Relaxed surfaces of Zn2GaBO5 (Pbam)

Miller indices refer to the conventional cell with roughly a = 9.3 Å, b = 12.3 Å, c = 3.0 Å. A slab's termination, or an adsorbate's site, needn't be the most stable one. Unless it was free, the lattice is the bulk crystal's, which may come from another functional.

A (201) slab (20 B, 20 Ga, 100 O and 40 Zn atoms), relaxed in r2SCAN with the first 58 atoms held:
180
Lattice="11.1387 0 0 0 12.1925 0 0 0 26.5798" pbc="T T F"
O 5.855 0.488 11.232
O 5.82 2.876 11.21
O 0.251 3.221 11.21
O 0.286 5.608 11.232
O 8.761 1.743 11.31
O 3.192 4.353 11.31
O 8.882 7.095 11.387
O 6.145 7.78 11.418
O 0.576 10.509 11.418
O 3.313 11.193 11.387
Zn 1.527 0 12.026
Zn 7.097 6.096 12.026
O 2.478 1.683 12.634
O 8.048 4.413 12.634
O 10.88 0.999 12.665
O 5.311 5.097 12.665
O 11.001 7.839 12.742
O 5.432 10.45 12.742
O 2.768 6.584 12.82
O 2.804 8.972 12.842
O 8.373 9.317 12.842
O 8.338 11.705 12.82
Ga 8.985 1.424 13.234
Ga 3.415 4.672 13.234
B 3.374 7.768 13.207
B 8.944 10.521 13.207
Zn 6.288 0 13.29
Zn 0.702 2.703 13.279
Zn 6.271 3.393 13.279
Zn 0.719 6.096 13.29
Ga 9.161 7.52 13.346
Zn 6.305 8.799 13.301
Zn 0.736 9.489 13.301
Ga 3.592 10.769 13.346
B 3.633 1.671 13.373
B 9.202 4.425 13.373
O 4.203 2.876 13.738
O 9.773 3.221 13.738
O 4.239 0.488 13.76
O 7.145 1.743 13.838
O 1.575 4.353 13.838
O 9.808 5.608 13.76
O 7.266 7.095 13.915
O 4.529 7.78 13.946
O 10.098 10.509 13.946
O 1.696 11.193 13.915
Zn 11.049 0 14.554
Zn 5.48 6.096 14.554
O 9.263 0.999 15.193
O 0.862 1.683 15.162
O 6.431 4.413 15.162
O 3.694 5.097 15.193
O 1.151 6.584 15.348
O 9.384 7.839 15.27
O 3.815 10.45 15.27
O 6.721 11.705 15.348
O 1.187 8.972 15.37
O 6.756 9.317 15.37
O 0.145 4.39 7.437
O 2.766 1.273 7.538
Zn 10.108 5.845 7.455
O 5.691 1.622 7.553
O 8.449 4.955 7.637
O 3.112 7.801 7.693
O 8.635 10.462 7.708
O 6.087 6.535 7.779
O 6.148 8.94 7.785
O 0.573 9.344 7.766
O 0.493 11.734 7.809
B 1.175 10.562 8.048
Zn 4.092 2.601 8.08
B 6.725 7.729 8.085
B 6.825 1.623 8.239
Zn 4.076 6.226 8.2
Zn 9.711 8.995 8.228
Zn 4.166 9.304 8.243
Zn 9.64 12.03 8.205
Zn 9.475 3.334 8.258
B 1.257 4.455 8.259
Ga 6.68 4.716 8.289
Ga 1.13 1.358 8.371
Ga 1.392 7.68 8.375
Ga 6.916 10.678 8.412
O 7.51 0.453 8.627
O 4.809 4.373 8.627
O 1.865 5.673 8.596
O 10.605 7.221 8.627
Zn 3.614 0.024 8.663
O 10.362 1.691 8.652
O 7.423 2.85 8.657
O 2.412 10.541 8.665
O 1.751 3.295 8.775
O 7.924 7.734 8.791
O 5.067 11.036 8.836
Zn 8.623 6.093 9.641
O 4.122 1.663 10.04
O 9.686 4.438 10.069
O 1.257 1.011 10.238
O 6.901 5.074 10.188
O 4.401 6.551 10.287
O 1.478 7.879 10.273
O 4.404 8.934 10.327
O 10.016 9.294 10.308
O 7.061 10.435 10.312
O 9.936 11.686 10.302
Zn 7.892 0.018 10.716
Ga 10.594 1.421 10.723
Zn 2.382 2.646 10.702
Zn 7.842 3.338 10.745
Ga 4.997 4.655 10.722
Zn 2.336 6.071 10.718
B 4.988 7.747 10.689
Zn 2.383 9.6 10.702
B 10.568 10.521 10.684
B 5.244 1.661 10.813
B 10.836 4.415 10.837
Zn 7.936 8.799 10.768
Ga 5.15 10.793 10.831
Ga 10.809 7.55 10.863
Ga 7.337 1.454 15.717
Ga 1.857 4.696 15.749
B 7.31 10.511 15.743
Zn 10.21 2.703 15.812
B 1.763 7.757 15.766
Zn 10.303 9.435 15.835
B 2.019 1.651 15.891
Zn 4.624 3.504 15.877
B 7.578 4.424 15.896
Zn 10.253 6.114 15.864
Ga 7.552 7.517 15.857
Zn 4.625 8.742 15.877
Ga 2.01 10.751 15.858
Zn 4.671 12.168 15.862
O 2.606 0.454 16.293
O 5.529 1.783 16.307
O 2.603 2.838 16.252
O 8.13 3.198 16.272
O 11.085 4.339 16.268
O 8.21 5.589 16.278
O 5.75 7.107 16.342
O 0.106 11.17 16.392
O 2.885 7.759 16.54
O 8.46 10.535 16.511
Zn 9.523 12.19 16.939
O 1.94 4.94 17.744
O 10.222 1.638 17.789
O 5.256 9.391 17.805
O 4.594 4.445 17.914
Zn 3.393 6.12 17.917
O 7.784 7.787 17.928
O 10.723 8.946 17.923
O 7.541 1.125 17.953
O 10.636 6.549 17.953
O 2.198 10.469 17.953
O 5.142 11.769 17.984
Ga 5.615 1.584 18.205
Ga 0.091 4.582 18.168
Ga 5.877 7.454 18.209
Zn 2.841 3.208 18.336
B 0.182 7.719 18.341
Zn 8.671 9.431 18.322
B 5.75 10.552 18.321
Ga 0.327 10.813 18.291
Zn 2.931 0.129 18.38
Zn 8.435 2.899 18.352
Zn 8.505 5.934 18.375
B 0.282 1.632 18.495
B 5.832 4.466 18.532
Zn 2.915 8.698 18.5
O 0.92 0.439 18.801
O 0.859 2.843 18.795
O 6.434 3.248 18.814
O 6.514 5.637 18.77
O 3.895 1.705 18.887
O 9.511 4.366 18.872
O 9.697 11.051 18.943
O 4.241 7.369 19.041
O 1.316 7.719 19.027
O 6.862 10.487 19.143
Zn 8.038 11.941 19.124

A (211) slab (20 B, 20 Ga, 100 O and 40 Zn atoms), relaxed in r2SCAN with the first 70 atoms held:
180
Lattice="11.1387 0 0 1.6169 12.4518 0 0 0 27.0393" pbc="T T F"
O 6.431 2.401 11.298
O 10.098 8.617 11.345
Ga 8.985 11.805 11.278
O 3.694 3.065 11.467
O 1.696 9.294 11.454
B 3.633 12.019 11.465
Zn 10.224 0.596 11.582
O 4.239 10.781 11.604
Zn 4.654 1.272 11.723
Ga 1.798 2.534 11.938
O 1.151 4.49 11.921
O 7.145 11.994 11.935
B 7.585 2.263 12.024
O 2.586 0.672 12.066
O 8.156 1.01 12.136
O 9.384 5.734 12.099
Zn 10.241 3.916 12.282
Zn 11.049 10.142 12.282
O 1.187 6.823 12.427
O 11.097 2.099 12.465
B 1.757 5.57 12.54
O 6.756 7.161 12.498
O 8.191 3.343 12.643
Ga 7.544 5.299 12.626
O 3.815 8.29 12.629
Zn 4.688 6.561 12.841
Zn 10.258 7.237 12.982
O 6.721 9.503 12.96
O 5.649 4.768 13.097
B 7.327 8.266 13.099
O 9.263 10.991 13.11
O 12 11.667 13.219
O 2.912 5.432 13.266
Ga 1.975 8.48 13.286
Zn 3.863 3.66 13.52
Zn 4.671 9.886 13.52
O 4.814 1.888 13.774
O 8.481 8.104 13.82
Ga 7.368 11.291 13.753
O 2.077 2.552 13.942
O 11.218 8.781 13.929
B 2.016 11.505 13.94
Zn 8.607 0.083 14.058
O 2.622 10.268 14.079
Zn 3.037 0.759 14.198
Ga 11.32 2.02 14.413
O 10.673 3.976 14.396
O 5.528 11.481 14.41
O 0.97 0.159 14.542
B 5.968 1.75 14.499
O 6.539 0.497 14.612
O 7.767 5.221 14.575
Zn 8.624 3.403 14.757
Zn 9.432 9.629 14.757
O 9.48 1.585 14.94
O 10.709 6.31 14.903
B 11.279 5.056 15.016
O 5.139 6.648 14.973
O 6.574 2.83 15.119
Ga 5.927 4.786 15.102
O 2.198 7.777 15.105
Zn 3.071 6.048 15.317
O 5.104 8.99 15.435
Zn 8.641 6.723 15.457
O 4.032 4.254 15.572
B 5.71 7.753 15.575
O 7.646 10.478 15.586
O 1.295 4.918 15.741
O 10.383 11.154 15.695
Ga 11.497 7.967 15.761
O 0.739 5.699 6.982
O 4.272 5.776 6.984
Zn 2.497 5.895 7.144
O 4.618 8.104 7.327
B 5.011 6.813 7.461
O 9.968 8.293 7.529
Ga 10.563 6.533 7.822
O 7.058 9.393 7.764
Zn 7.917 7.71 7.943
Zn 2.934 11.24 7.871
O 10.003 10.655 7.961
O 2.454 0.302 8.116
B 10.589 9.397 8.102
O 8.826 5.901 8.175
O 6.208 6.503 8.163
O 12.427 12.141 8.219
Ga 5.297 9.422 8.422
Zn 6.913 4.709 8.515
Zn 8.03 10.82 8.507
O 7.98 3.041 8.735
B 3.604 0.121 8.852
O 11.706 9.206 8.854
Ga 10.648 12.237 8.882
O 3.428 9.871 9.025
O 5.843 11.345 8.998
Zn 0.7 1.133 9.12
O 5.274 3.52 9.05
O 7.149 0.094 9.343
Zn 6.361 1.881 9.26
B 9.151 2.861 9.414
O 2.791 4.975 9.422
O 4.153 1.22 9.498
O 9.697 1.58 9.534
Ga 3.501 3.109 9.559
O 10.984 6.261 9.682
Zn 0.805 4.553 9.832
O 1.589 2.668 9.879
Zn 1.504 10.579 9.9
O 2.812 7.296 9.991
O 9.835 3.894 10.058
Ga 9.114 5.801 10.145
B 3.404 6.071 10.052
O 8.34 7.701 10.081
O 5.454 8.789 10.233
Zn 6.323 7.064 10.347
Zn 11.958 7.799 10.364
O 8.363 10.058 10.49
O 7.258 5.275 10.624
B 8.943 8.799 10.65
O 10.864 11.535 10.678
O 2.475 12.193 10.737
O 4.571 5.928 10.766
Ga 3.591 8.933 10.777
Zn 5.53 4.187 11.027
Zn 6.278 10.431 11.016
Zn 2.211 3.146 16.005
Zn 3.058 9.329 16.027
Ga 5.787 10.747 16.207
O 3.211 1.417 16.29
O 6.849 7.582 16.315
O 9.673 8.253 16.319
O 0.482 2.014 16.444
B 11.539 10.977 16.406
Zn 8.585 11.918 16.517
O 12.14 9.743 16.557
Zn 1.385 0.226 16.664
O 3.907 10.997 16.793
Ga 9.734 1.511 16.935
B 4.339 1.272 17.036
O 9.028 3.359 16.998
O 12.113 12.086 16.994
O 4.936 0.039 17.13
Zn 6.956 2.826 17.143
O 6.127 4.666 17.191
O 7.795 1.032 17.334
O 9.326 5.682 17.296
Ga 4.223 4.329 17.476
O 3.492 6.151 17.455
B 9.766 4.425 17.566
O 4.929 2.356 17.739
O 11.759 7.234 17.698
Zn 7.507 8.927 17.749
Zn 1.367 5.455 17.769
O 2.487 3.814 17.994
O 3.475 8.479 17.977
O 5.954 10.039 18.046
Zn 6.807 6.327 18.107
B 4.1 7.229 18.143
Ga 9.853 7.452 18.062
O 10.908 4.22 18.303
O 8.623 10.521 18.399
Zn 0.889 2.647 18.522
Zn 1.34 8.974 18.537
Ga 4.083 10.309 18.587
O 8.176 7.469 18.818
O 1.432 0.829 18.94
O 9.852 1.357 18.937
O 5.189 7.03 18.874
O 10.485 9.082 19.013
B 9.856 10.289 19.004
Zn 6.903 11.547 18.995
Zn 12.507 12.048 19.134
Ga 8.157 0.603 19.153
O 2.356 10.418 19.309
O 10.514 11.389 19.526
O 4.887 11.845 19.545
B 2.652 0.64 19.599
Zn 5.003 1.698 19.744
O 6.466 0.602 19.874
O 3.243 1.715 20.178

A (001) slab (16 B, 16 Ga, 80 O and 32 Zn atoms), relaxed in r2SCAN with the first 58 atoms held:
144
Lattice="9.3836 0 0 0 12.1925 0 0 0 25.9432" pbc="T T F"
Zn 4.692 0 11.471
O 7.91 0.488 11.471
Ga 2.241 1.424 11.471
O 5.821 1.683 11.471
B 7.191 1.671 11.471
O 7.868 2.876 11.471
O 3.177 3.221 11.471
O 1.129 4.413 11.471
B 2.499 4.425 11.471
Ga 6.933 4.672 11.471
O 3.219 5.608 11.471
Zn 0 6.096 11.471
O 6.165 6.584 11.471
Ga 2.451 7.52 11.471
B 6.884 7.768 11.471
O 8.254 7.78 11.471
O 6.207 8.972 11.471
O 1.515 9.317 11.471
B 2.192 10.521 11.471
O 3.563 10.509 11.471
Ga 7.142 10.769 11.471
O 1.473 11.705 11.471
Zn 0 0 12.972
O 3.532 0.999 12.972
O 1.017 1.743 12.972
Zn 4.672 2.703 12.972
Zn 9.363 3.393 12.972
O 5.708 4.353 12.972
O 8.223 5.097 12.972
Zn 4.692 6.096 12.972
O 1.16 7.095 12.972
O 3.675 7.839 12.972
Zn 0.02 8.799 12.972
Zn 4.712 9.489 12.972
O 8.367 10.45 12.972
O 5.852 11.193 12.972
Zn 4.692 0 14.472
O 7.91 0.488 14.472
Ga 2.241 1.424 14.472
O 5.821 1.683 14.472
B 7.191 1.671 14.472
O 7.868 2.876 14.472
O 3.177 3.221 14.472
O 1.129 4.413 14.472
B 2.499 4.425 14.472
Ga 6.933 4.672 14.472
O 3.219 5.608 14.472
Zn 0 6.096 14.472
O 6.165 6.584 14.472
Ga 2.451 7.52 14.472
B 6.884 7.768 14.472
O 8.254 7.78 14.472
O 6.207 8.972 14.472
O 1.515 9.317 14.472
B 2.192 10.521 14.472
O 3.563 10.509 14.472
Ga 7.142 10.769 14.472
O 1.473 11.705 14.472
O 0.838 1.703 7.008
O 8.046 4.832 7.011
O 1.338 7.361 7.011
O 8.546 10.489 7.008
Zn 0 0 7.098
Zn 9.142 3.248 7.158
Zn 0.241 8.944 7.158
Zn 0 6.096 7.519
O 5.678 1.562 8.347
O 1.041 4.447 8.265
B 2.42 4.425 8.345
O 8.343 7.746 8.265
B 6.964 7.767 8.345
O 3.706 10.631 8.347
O 7.768 0.371 8.369
B 7.037 1.567 8.426
O 3.051 3.187 8.39
O 6.332 9.005 8.39
B 2.347 10.626 8.426
O 1.616 11.822 8.369
Ga 2.034 1.58 8.515
O 3.141 5.587 8.452
O 6.243 6.606 8.452
Ga 7.35 10.613 8.515
O 7.721 2.749 8.555
Ga 7.065 4.836 8.595
Ga 2.319 7.356 8.595
O 1.663 9.444 8.555
Zn 4.692 0 8.73
Zn 4.607 2.767 9.738
Zn 4.777 9.425 9.738
Zn 4.692 6.096 9.781
O 3.461 1.057 9.931
O 5.699 4.364 9.87
O 3.684 7.828 9.87
O 5.922 11.136 9.931
O 0.914 1.764 10.025
Zn 9.339 3.464 10.019
Zn 0.045 8.728 10.019
O 8.47 10.428 10.025
Zn 0 0 10.053
O 8.219 5.087 10.077
O 1.165 7.106 10.077
O 3.527 1.009 15.867
Zn 4.647 2.632 15.925
O 5.606 4.332 15.918
Zn 4.692 6.096 15.89
O 3.778 7.861 15.918
Zn 4.737 9.561 15.925
O 5.857 11.183 15.867
O 8.153 5.04 16.012
O 1.231 7.153 16.012
O 1.008 1.732 16.074
O 8.376 10.461 16.074
Zn 0 0 16.162
Zn 9.299 3.329 16.205
Zn 0.085 8.864 16.205
Zn 0 6.096 17.213
Ga 2.373 1.26 17.349
Ga 7.01 10.932 17.349
O 3.029 3.348 17.388
Ga 6.725 4.516 17.429
Ga 2.658 7.676 17.429
O 6.355 8.845 17.388
O 7.832 0.51 17.491
B 2.345 4.529 17.517
B 7.039 7.663 17.517
O 1.551 11.683 17.491
B 7.111 1.671 17.598
O 7.743 2.909 17.553
O 0.986 4.534 17.596
O 3.076 5.725 17.574
O 6.307 6.467 17.574
O 8.398 7.658 17.596
O 1.64 9.283 17.553
B 2.272 10.522 17.598
O 5.733 1.65 17.678
O 3.651 10.543 17.678
Zn 4.692 0 18.424
Zn 4.451 2.848 18.785
Zn 4.692 6.096 18.845
Zn 4.933 9.344 18.785
O 3.354 1.265 18.932
O 5.53 4.393 18.935
O 3.854 7.799 18.935
O 6.029 10.928 18.932

A (010) slab (8 B, 8 Ga, 40 O and 16 Zn atoms), relaxed in r2SCAN:
72
Lattice="6.0016 0 0 0 9.3836 0 0 0 26.1325" pbc="T T F"
Zn 1.482 4.581 7.244
O 1.205 7.652 7.432
O 4.255 7.64 7.508
Zn 5.711 8.783 7.521
O 2.899 3.36 7.722
O 0.097 3.315 7.776
Ga 4.474 2.343 8.387
Ga 1.545 2.14 8.506
O 5.972 0.966 8.603
B 1.454 7.133 8.628
O 3.075 1.063 8.699
B 4.419 7.006 8.678
O 4.497 5.646 8.811
O 1.557 5.732 8.758
Zn 3.045 4.673 9.713
Zn 5.976 4.69 9.695
O 1.537 7.84 9.837
O 4.558 7.787 9.879
O 4.529 3.179 10.142
O 1.505 3.192 10.169
Zn 3.083 9.257 10.229
Zn 0.042 9.337 10.383
O 1.521 1.124 11.325
O 4.563 1.109 11.331
B 1.526 2.488 11.378
B 4.542 2.471 11.356
O 0.059 5.708 11.374
O 3.031 5.705 11.387
Ga 1.55 6.943 11.672
Ga 4.546 6.928 11.66
O 0.053 8.227 12.102
O 3.04 8.242 12.063
O 4.543 3.197 12.523
O 1.547 3.197 12.554
Zn 1.55 0.007 13.061
Zn 0.048 4.693 13.061
Zn 3.048 4.69 13.072
Zn 4.551 9.376 13.071
O 1.542 6.187 13.609
O 4.548 6.186 13.578
O 3.054 1.156 14.031
O 0.039 1.142 14.069
Ga 4.551 2.44 14.461
Ga 1.545 2.456 14.472
O 0.03 3.679 14.746
O 3.06 3.675 14.759
B 1.541 6.912 14.776
B 4.527 6.896 14.755
O 1.562 8.274 14.801
O 4.522 8.26 14.808
Zn 3.043 0.047 15.749
Zn 0.082 0.126 15.903
O 1.528 6.205 15.991
O 4.506 6.191 15.964
O 4.537 1.543 16.295
O 1.558 1.596 16.253
Zn 0.044 4.711 16.419
Zn 2.975 4.694 16.438
O 1.497 3.737 17.321
O 4.557 3.652 17.375
O 0.074 8.321 17.434
B 4.455 2.251 17.505
B 1.419 2.377 17.454
O 2.972 8.417 17.53
Ga 4.546 7.244 17.627
Ga 1.473 7.041 17.746
O 5.9 6.024 18.411
O 3.098 6.068 18.356
Zn 2.71 0.6 18.611
O 1.254 1.744 18.624
O 4.206 1.731 18.7
Zn 4.482 4.803 18.889

A (221) slab (20 B, 20 Ga, 100 O and 40 Zn atoms), relaxed in r2SCAN with the first 66 atoms held:
180
Lattice="11.1387 0 0 3.2337 13.1992 0 0 0 26.1106" pbc="T T F"
Zn 7.888 12.464 10.842
O 3.694 1.075 10.928
Zn 11.875 5.856 10.862
O 5.82 11.811 11.068
B 8.944 6.845 11.171
O 11.39 12.129 11.2
B 7.585 0.182 11.324
Ga 1.798 0.464 11.29
O 8.338 8.087 11.266
Ga 3.592 7.021 11.394
O 1.151 2.389 11.64
O 10.88 9.52 11.693
O 14.331 13.138 11.726
O 10.098 6.551 11.849
Zn 10.241 1.758 11.888
Zn 6.288 8.358 11.888
O 13.617 10.164 11.927
O 9.384 3.578 12.049
O 8.191 1.127 12.135
O 12.835 7.195 12.083
Ga 8.985 9.694 12.381
Ga 7.544 3.052 12.485
B 1.757 3.333 12.452
O 4.239 8.628 12.509
O 1.187 4.586 12.576
B 3.633 9.87 12.604
O 6.756 4.904 12.708
O 5.649 2.441 12.848
Zn 4.688 4.251 12.933
Zn 11.84 10.859 12.913
O 3.815 5.989 13.049
O 8.048 12.685 12.972
Zn 3.863 1.274 13.055
O 2.912 3.062 13.138
Zn 11.049 7.873 13.055
O 7.145 9.758 13.061
Zn 10.258 4.888 13.198
Zn 6.271 11.496 13.177
O 2.077 0.106 13.263
O 4.203 10.842 13.403
B 7.327 5.877 13.506
O 9.773 11.161 13.535
O 6.721 7.119 13.602
Ga 3.415 12.695 13.625
Ga 1.975 6.052 13.73
B 9.202 12.413 13.659
O 10.673 1.42 13.975
O 9.263 8.552 14.028
O 12.714 12.169 14.061
Zn 8.624 0.79 14.223
O 8.481 5.583 14.184
Zn 4.671 7.389 14.223
O 12 9.195 14.262
O 7.767 2.609 14.384
O 11.218 6.227 14.418
O 6.574 0.159 14.47
Ga 7.368 8.726 14.716
Ga 5.927 2.083 14.82
B 11.279 2.365 14.787
O 2.622 7.66 14.844
O 10.709 3.617 14.911
B 13.155 8.901 14.939
O 5.139 3.936 15.043
O 4.032 1.473 15.183
Zn 10.224 9.89 15.248
Zn 3.071 3.282 15.268
O 4.286 4.47 6.979
O 11.882 4.503 6.988
Zn 2.509 4.597 7.196
O 2.741 11.159 7.218
O 5.714 12.146 7.235
Zn 9.355 10.583 7.473
B 4.98 5.412 7.667
O 7.544 10.681 7.697
O 10.531 12.013 7.692
O 4.513 6.68 7.805
B 6.879 11.911 7.819
Ga 12.333 11.795 7.9
Ga 10.574 5.149 7.983
O 9.969 6.943 7.951
Zn 4.108 12.575 8.111
O 8.828 4.476 8.212
O 8.026 1.586 8.273
Zn 6.926 3.243 8.343
O 6.187 5.039 8.315
Zn 7.9 6.265 8.328
Zn 6.348 0.401 8.472
O 6.979 7.896 8.506
Zn 3.071 9.777 8.494
O 9.846 0.088 8.729
O 5.269 2.035 8.657
B 10.578 7.899 8.736
O 10.029 9.217 8.73
O 7.517 12.866 8.65
B 9.214 1.325 8.884
Ga 3.491 1.477 9.06
Ga 5.214 7.786 9.09
O 1.61 0.957 9.284
O 2.785 3.373 9.287
Zn 7.735 9.403 9.386
O 12.35 10.578 9.408
O 11.612 7.596 9.539
Zn 0.822 2.814 9.587
O 4.06 11.172 9.639
O 9.859 2.203 9.735
O 3.403 8.341 9.677
O 10.987 4.547 9.757
Ga 9.116 4.019 10.142
B 3.39 4.336 10.118
O 5.834 9.623 10.152
Ga 10.606 10.541 10.159
O 2.802 5.553 10.296
B 5.235 10.846 10.274
O 8.351 5.862 10.417
O 7.255 3.403 10.522
O 6.443 0.427 10.617
Zn 6.294 5.2 10.564
O 8.768 10.719 10.642
Zn 13.473 11.811 10.634
Zn 5.515 2.258 10.71
Zn 12.739 8.731 10.676
O 4.56 4.038 10.788
O 5.407 6.922 10.786
Zn 2.309 0.317 15.423
O 2.221 5.029 15.417
Zn 9.546 6.891 15.355
O 5.591 8.849 15.358
O 6.469 11.694 15.353
O 1.286 2.077 15.456
Zn 8.635 3.931 15.453
Zn 4.624 10.532 15.53
O 3.732 12.326 15.62
O 2.587 9.897 15.72
B 5.692 4.92 15.851
O 5.2 6.194 15.899
O 8.162 10.129 15.921
Ga 12.99 11.733 16.013
Ga 11.597 5.055 16.139
B 7.585 11.402 16.075
O 11.037 11.215 16.348
O 9.031 0.313 16.381
Zn 10.142 12.969 16.449
O 6.824 4.538 16.553
O 9.612 5.241 16.642
O 6.176 1.562 16.729
O 7.584 7.489 16.707
O 10.297 8.147 16.746
Ga 5.66 7.899 17.019
O 8.193 12.294 16.958
Zn 3.078 6.201 17.109
B 9.671 1.202 17.236
Ga 4.272 1.374 17.201
O 12.129 6.601 17.184
O 3.24 3.046 17.288
O 9.016 2.416 17.38
B 11.515 7.791 17.357
O 2.54 0.588 17.491
Zn 1.358 2.241 17.554
Zn 7.866 5.846 17.628
Zn 8.558 8.982 17.649
O 3.965 7.868 17.676
O 11.575 3.916 17.781
Zn 2.968 9.468 17.819
Zn 4.154 12.603 17.765
O 10.859 0.949 17.858
O 4.665 10.738 17.856
Zn 6.857 3.116 18.039
O 13.082 11.235 17.965
Ga 9.798 3.958 18.107
O 12.122 8.762 18.125
Ga 11.387 10.465 18.06
B 4.124 3.724 18.165
O 6.512 9.253 18.188
O 4.103 5.035 18.29
B 5.874 10.45 18.497
O 5.033 2.778 18.675
O 9.685 10.296 18.753
Zn 8.208 11.415 18.829
O 8.225 4.45 18.908
O 6.449 11.379 19.297

A (311) slab (20 B, 20 Ga, 100 O and 40 Zn atoms), relaxed in r2SCAN:
180
Lattice="12.5564 0 0 -2.1515 12.8244 0 0 0 24.6043" pbc="T T F"
O 2.024 0.403 6.836
O -0.878 9.7 6.887
O 8.768 6.727 7.063
B 3.057 0.922 7.344
O 8.064 3.525 7.422
Zn 7.162 5.523 7.409
O 5.795 6.877 7.479
Zn -0.268 11.355 7.456
Ga 8.915 8.513 7.602
O 6.772 0.766 7.676
O 8.728 10.4 7.709
O 10.392 3.814 7.848
O 4.096 1.365 7.904
O 5.539 4.166 7.934
Zn 4.135 6.124 7.884
B -0.787 8.794 7.872
Ga 6.494 2.578 7.982
Zn 10.258 5.872 7.989
O 3.842 10.339 8.041
B 9.214 3.11 8.052
Zn 3.277 12.273 8.104
O 2.77 7.68 8.228
Zn 9.356 12.309 8.218
O 10.647 8.064 8.284
O 2.616 4.947 8.354
Ga 2.164 9.446 8.444
O 1.463 11.276 8.37
O 12.028 1.511 8.546
O 0.381 8.53 8.571
O 6.09 10.825 8.578
Zn 8.301 0.055 8.651
Zn 1.264 6.458 8.667
B 4.994 10.025 8.733
Ga -0.496 3.475 8.794
O 9.126 2.056 8.946
O -0.42 5.463 8.893
O -1.519 11.771 9.061
B 2.566 3.889 9.214
O 1.377 3.153 9.342
Zn 6.322 7.377 9.29
O 7.985 8.443 9.287
Ga 7.79 10.375 9.415
Zn 1.095 1.031 9.592
O 7.922 12.395 9.605
O 7.282 5.376 9.669
O 5.044 9.005 9.662
O 6.17 2.567 9.881
Ga 5.473 4.449 9.888
O 3.635 3.527 10.036
O 9.613 5.773 10.013
B -1.577 10.779 10.048
Zn 10.691 1.522 10.137
O 4.762 6.26 10.137
Zn 4.449 1.584 10.155
Zn 3.456 7.833 10.191
Zn 9.686 7.952 10.246
O 3.158 12.378 10.197
B 8.443 5.071 10.305
O 2.1 9.657 10.365
O 9.823 10.127 10.372
Ga 1.312 11.507 10.384
O 2.756 0.517 10.476
O 11.408 3.553 10.625
O 1.775 6.822 10.692
O -0.395 10.494 10.689
O 5.459 12.763 10.664
Zn 7.781 2.079 10.81
Ga 11.47 5.544 10.807
Zn 0.443 8.512 10.755
B 4.303 12.039 10.907
O 12.358 1.011 11.242
O 8.456 4.055 11.237
O -1.141 7.447 11.158
O 7.255 10.445 11.298
B 1.804 5.802 11.602
Ga 7.189 12.353 11.604
Zn 5.685 9.322 11.667
O 9.427 1.516 11.821
Zn 0.445 2.967 11.766
O 0.627 5.094 11.788
O 6.553 7.401 11.847
O 4.34 11.027 11.813
O 5.454 4.535 11.944
Ga 4.855 6.382 12.109
B 10.217 12.798 12.148
O 8.894 7.763 12.186
O 4.034 8.211 12.219
O 4.593 1.555 12.29
Zn 3.768 3.519 12.302
Zn 10.046 3.519 12.302
O 2.943 5.483 12.315
Zn 2.692 9.931 12.302
Zn 8.971 9.931 12.302
O 1.351 11.651 12.385
O 9.047 12.099 12.418
Ga 2.681 0.655 12.495
B 7.724 7.064 12.456
O 2.082 2.502 12.66
O 6.909 1.943 12.816
Zn 7.092 4.07 12.838
O 10.665 5.521 12.783
O 1.045 8.835 12.791
O -1.169 12.461 12.757
Zn -0.3 10.54 12.937
B 5.732 1.236 13.002
Ga 10.752 7.509 13.001
O 10.687 9.417 13.306
O 11.637 2.983 13.367
O 7.735 6.026 13.362
O 6.526 12.415 13.446
B 1.082 7.822 13.697
Ga 8.622 1.494 13.797
Zn -0.245 4.959 13.795
Zn 4.942 11.35 13.849
O 5.762 0.215 13.912
O -0.075 7.099 13.941
O 5.78 9.368 13.915
O 8.685 3.484 13.979
O 4.78 6.52 14.128
Ga 4.073 8.355 14.22
O 8.118 9.735 14.233
O 3.284 10.204 14.239
B 11.649 1.967 14.299
Zn 3.088 5.454 14.449
O 2.227 7.484 14.408
Zn 8.255 11.91 14.358
Zn 1.928 12.029 14.413
O 2.775 0.778 14.468
Zn 9.402 5.516 14.467
O 10.48 1.264 14.591
O 3.901 3.51 14.568
B 6.962 9.082 14.556
Ga 2.063 2.589 14.716
O 1.366 4.47 14.724
O 0.255 1.661 14.936
O 0.341 10.857 14.942
Zn 6.441 6.006 15.013
O 10.019 7.467 14.999
Ga 10.152 9.486 15.19
O 6.159 3.884 15.262
O 9.956 11.419 15.317
Zn -0.937 12.484 15.314
B 4.97 3.148 15.39
O 6.903 8.091 15.543
O 7.956 1.574 15.712
O 10.967 4.982 15.658
Ga 8.032 3.562 15.81
Zn 6.272 0.579 15.937
B 0.391 9.837 15.872
Zn -0.765 6.982 15.953
O -0.705 9.037 16.026
O 5.004 11.332 16.034
O 8.064 5.526 16.058
O 3.922 8.585 16.234
Ga 3.221 10.416 16.16
O 4.921 2.09 16.251
O 7.294 11.798 16.321
Zn 8.585 7.553 16.386
O 2.615 12.182 16.376
Zn 2.108 7.589 16.501
Zn 9.834 1.166 16.616
B 10.878 3.927 16.552
Ga 1.043 4.46 16.622
O 1.543 9.523 16.563
Zn 3.401 0.913 16.72
O 1.997 2.871 16.67
O 3.44 5.672 16.701
B 6.172 11.067 16.732
O 9.7 3.223 16.756
O 0.764 6.272 16.929
O 9.213 9.461 16.896
Ga 9.026 11.348 17.002
O 1.741 0.16 17.126
Zn 5.653 8.507 17.148
Zn 0.374 1.515 17.195
O -0.528 3.512 17.183
B 4.479 6.115 17.26
O 11.325 0.31 17.541
O 6.263 10.162 17.717
O 5.512 6.634 17.768
